Relaxed point defects in Cu4MgSc3 (Im-3m)

Each is one defect in a periodic cell, named by the atoms that it adds and removes. Nearby atoms may have rearranged, and its site needn't be the most stable one. Unless it was free, the lattice is the bulk crystal's, which may come from another functional.

One Sc vacancy (Cu32Mg8Sc23), relaxed in r2SCAN:
63
Lattice="6.4263 6.4263 -6.4263 6.4263 6.4263 6.4263 6.4263 -6.4263 6.4263" pbc="T T T"
Cu 8.058 7.973 -4.792
Cu 7.813 5.016 -4.645
Mg 9.622 3.234 -3.203
Cu 4.908 4.81 -1.669
Cu 7.882 4.929 -1.739
Cu 8.196 8.007 -1.581
Cu 11.135 8.072 -1.646
Sc 3.254 3.227 -0.076
Sc 9.592 3.217 -0.089
Sc 3.16 0.003 0.021
Mg 6.423 0.052 0.026
Sc 6.453 3.206 0.037
Sc 9.613 6.403 0.024
Mg 6.486 6.299 0.127
Sc 9.686 9.641 0.07
Sc 12.852 3.224 0.202
Cu 11.141 1.5 1.455
Cu 4.694 1.675 1.65
Cu 11.151 4.84 1.586
Cu 11.34 7.94 1.62
Cu 14.374 7.914 1.622
Cu 11.392 -1.45 1.691
Cu 8.206 1.785 1.766
Cu 8.249 4.604 1.822
Cu 13.065 3.333 3.093
Sc 6.41 -3.194 3.234
Sc 3.26 -0.07 3.211
Sc 9.517 -0.143 3.161
Sc 6.425 0.018 3.177
Sc 6.371 3.215 3.211
Mg 15.889 3.238 3.188
Sc 12.852 6.224 3.202
Sc 6.453 6.39 3.221
Sc 9.592 6.515 3.21
Sc 12.836 9.618 3.194
Sc 12.71 0.366 3.355
Mg 10.111 3.07 3.356
Cu 8.206 4.66 4.641
Cu 8.073 1.702 4.724
Cu 14.365 7.965 4.743
Cu 17.547 4.776 4.751
Cu 11.324 7.962 4.793
Cu 4.898 -4.793 4.89
Cu 7.939 -4.743 4.887
Cu 4.913 -1.62 4.912
Cu 7.947 -1.622 4.939
Cu 14.484 4.792 4.879
Cu 11.141 4.971 4.926
Sc 12.71 3.071 6.06
Sc 9.73 0.086 6.34
Mg 6.43 0.06 6.366
Sc 6.425 3.249 6.409
Mg 6.423 6.401 6.374
Sc 16.013 6.405 6.423
Sc 9.517 3.265 6.569
Cu 14.239 4.645 7.836
Cu 8.175 -1.463 7.889
Cu 14.309 1.739 7.923
Cu 11.392 4.736 7.876
Cu 11.334 1.669 8.043
Cu 11.104 -1.657 8.083
Sc 9.68 0.076 9.625
Mg 16.048 3.203 9.618

One Mg vacancy (Cu32Mg7Sc24), relaxed in r2SCAN:
63
Lattice="6.4263 6.4263 -6.4263 6.4263 6.4263 6.4263 6.4263 -6.4263 6.4263" pbc="T T T"
Cu 7.936 4.913 -4.913
Mg 9.483 3.366 -3.365
Sc 6.261 3.328 -3.328
Sc 9.521 6.588 -3.328
Cu 4.84 1.654 -1.654
Cu 7.878 1.72 -1.72
Cu 11.129 4.971 -1.72
Cu 11.195 8.009 -1.654
Cu 8.077 4.772 -1.582
Cu 11.901 0.948 -0.948
Sc 9.751 3.098 -0.161
Sc 3.356 0 0.001
Mg 6.423 0 0.001
Sc 9.49 0 0.001
Sc 6.423 3.213 0.001
Sc 12.849 3.359 0.001
Sc 9.636 6.426 0.001
Mg 12.849 6.426 0.001
Sc 12.849 9.493 0.001
Cu 11.901 -0.949 0.949
Cu 13.798 0.948 0.949
Cu 11.337 1.512 1.513
Cu 8.143 4.706 1.456
Cu 4.84 -1.655 1.655
Cu 7.878 -1.72 1.721
Cu 4.968 1.72 1.721
Cu 8.006 1.654 1.655
Cu 11.195 4.843 1.655
Cu 14.569 4.971 1.721
Cu 11.129 7.881 1.721
Cu 14.504 8.009 1.655
Sc 9.751 -0.162 3.099
Mg 9.789 3.06 3.061
Sc 13.011 3.098 3.099
Sc 6.423 0 3.214
Sc 12.849 6.426 3.214
Sc 6.261 -3.329 3.329
Sc 6.585 3.328 3.329
Sc 9.521 6.264 3.329
Sc 16.177 6.588 3.329
Mg 9.483 -3.366 3.367
Sc 12.849 0 3.36
Mg 16.215 3.366 3.367
Cu 8.143 1.455 4.707
Cu 11.394 4.706 4.707
Cu 8.077 -1.583 4.772
Cu 11.195 1.654 4.844
Cu 14.432 4.772 4.772
Cu 7.936 -4.914 4.914
Cu 17.763 4.913 4.914
Cu 11.129 -1.72 4.972
Cu 14.569 1.72 4.972
Cu 7.371 5.478 5.478
Sc 9.521 3.328 6.265
Sc 9.636 0 6.427
Mg 12.849 0 6.427
Sc 12.849 3.213 6.427
Sc 9.521 -3.329 6.589
Sc 16.177 3.328 6.589
Cu 11.129 1.72 7.882
Cu 11.195 -1.655 8.01
Cu 14.504 1.654 8.01
Sc 12.849 0 9.494

One Cu vacancy (Cu31Mg8Sc24), relaxed in r2SCAN:
63
Lattice="6.4263 6.4263 -6.4263 6.4263 6.4263 6.4263 6.4263 -6.4263 6.4263" pbc="T T T"
Cu 4.812 4.812 -4.81
Mg 3.217 3.217 -3.215
Sc 6.422 3.212 -3.205
Sc 6.435 6.435 -3.249
Cu 4.789 1.607 -1.576
Cu 4.82 4.82 -1.607
Cu 8.033 4.85 -1.637
Cu 8.003 8.003 -1.537
Mg 0.002 0.002 0.002
Sc 3.177 0.009 0.009
Sc 9.65 0.002 0.002
Sc 3.204 3.204 0.036
Sc 6.427 3.217 -0.008
Sc 9.639 3.221 -0.004
Mg 6.422 6.422 0.002
Sc 9.644 6.418 0.001
Sc 9.637 9.637 -0.011
Cu 4.789 -1.576 1.607
Cu 4.89 1.577 1.577
Cu 8.033 1.607 1.607
Cu 11.176 1.636 1.636
Cu 4.827 4.827 1.597
Cu 8.026 4.82 1.614
Cu 11.276 4.789 1.607
Cu 8.033 8.033 1.607
Cu 11.246 8.04 1.599
Mg 3.217 -3.215 3.217
Sc 6.422 -3.205 3.212
Sc 3.204 0.036 3.204
Sc 6.427 -0.008 3.217
Sc 9.639 -0.004 3.221
Mg 3.211 3.211 3.211
Sc 6.416 3.211 3.211
Mg 9.638 3.217 3.217
Sc 12.889 3.204 3.204
Sc 6.428 6.428 3.224
Sc 9.648 6.422 3.212
Sc 12.844 6.427 3.217
Cu 8.063 8.063 4.75
Cu 4.812 -4.81 4.812
Cu 4.82 -1.607 4.82
Cu 8.033 -1.637 4.85
Cu 4.827 1.597 4.827
Cu 8.026 1.614 4.82
Cu 11.276 1.607 4.789
Cu 4.82 4.82 4.82
Cu 8.042 4.812 4.812
Cu 11.246 4.82 4.82
Cu 14.45 4.827 4.827
Cu 14.466 8.026 4.82
Sc 6.435 -3.249 6.435
Mg 6.422 0.002 6.422
Sc 9.644 0.001 6.418
Sc 6.428 3.224 6.428
Sc 9.648 3.212 6.422
Sc 12.844 3.217 6.427
Mg 12.854 6.422 6.422
Cu 8.003 -1.537 8.003
Cu 8.033 1.607 8.033
Cu 11.246 1.599 8.04
Cu 14.466 4.82 8.026
Cu 8.063 4.75 8.063
Sc 9.637 -0.011 9.637
